Relaxed structures from a DFT study of the recoil ejection of SiCl3 from the surface of Si(100)-(2×1), with one H on each dimer atom, then modified (added HCl: 5.1 per nm²)

They can include metastable forms, forms that only their symmetry keeps from distorting, and reference structures, such as a clean host or a free molecule. Many lattices were held, and may come from another functional. Learned potentials proposed many of the starting structures, and made any amorphous part.

A slab (6 Cl, 30 H and 56 Si atoms), relaxed in r2SCAN with the first 32 atoms held:
92
Lattice="10.8715 0 0 0 10.8715 0 0 0 26.3" pbc="T T F"
H 0.806 0.806 2.005
H 6.239 0.804 2
H 1.912 1.912 2.005
H 7.35 1.914 2
H 3.524 3.524 2.005
H 8.957 3.522 2
H 4.63 4.63 2.005
H 10.068 4.632 2
H 0.804 6.239 2
H 6.242 6.242 2.005
H 7.348 7.348 2.005
H 1.914 7.35 2
H 3.522 8.957 2
H 8.959 8.959 2.005
H 4.632 10.068 2
H 10.066 10.066 2.005
Si 0 0 2.928
Si 5.436 0 2.928
Si 2.718 2.718 2.928
Si 8.154 2.718 2.928
Si 0 5.436 2.928
Si 5.436 5.436 2.928
Si 2.718 8.154 2.928
Si 8.154 8.154 2.928
Si 4.077 1.359 4.287
Si 9.513 1.359 4.287
Si 1.359 4.077 4.287
Si 6.795 4.077 4.287
Si 4.077 6.795 4.287
Si 9.513 6.795 4.287
Si 1.359 9.513 4.287
Si 6.795 9.513 4.287
Si 2.715 0.005 5.648
Si 0.021 2.697 5.61
Si 8.147 5.436 5.639
Si 0.004 8.155 5.648
Si 5.414 8.177 5.61
Si 8.148 0.006 5.674
Si 5.436 2.716 5.654
Si 2.725 5.429 5.671
Si 9.537 4.036 6.935
Si 6.751 6.827 6.946
Si 1.361 1.37 7.009
Si 6.789 1.384 7.05
Si 4.103 4.07 7.045
Si 1.347 6.791 7.023
Si 4.079 9.519 7
Si 9.516 9.499 7.024
Si 10.833 5.395 8.329
Si 8.133 8.106 8.341
Si 0.006 0.008 8.367
Si 2.717 2.714 8.395
Si 8.196 2.753 8.378
Si 5.494 5.449 8.374
Si 2.747 8.139 8.359
Si 5.431 10.862 8.387
Si 7.324 4.58 9.612
Si 9.032 6.295 9.553
Si 4.04 1.317 9.746
Si 9.53 1.367 9.749
Si 1.316 4.073 9.723
Si 4.111 6.78 9.738
Si 1.371 9.501 9.675
Si 6.796 9.461 9.709
H 0.44 8.627 10.439
H 4.896 2.201 10.593
Si 8.018 0.091 11.019
Si 2.462 5.674 10.996
H 9.398 6.663 10.951
Si 2.628 0.003 11.089
Si 10.658 2.931 11.081
Si 5.588 8.004 11.076
H 1.446 6.736 11.26
H 6.97 1.028 11.512
H 9.637 3.936 11.493
H 6.597 7.06 11.622
H 1.7 0.882 11.833
Si 6.765 4.308 11.88
H 5.358 4.749 12.012
H 3.4 10.1 12.089
H 4.92 8.667 12.214
H 0.39 2.392 12.317
H 6.867 2.917 12.367
H 7.619 5.175 12.724
Cl 10.442 9.028 13.114
Si 8.804 10.243 13.102
Si 2.759 4.975 13.207
Cl 3.385 3.043 13.446
Cl 0.903 5.101 14.064
Cl 7.319 9.25 14.097
Cl 9.262 1.041 14.19
Cl 4.004 6.197 14.272
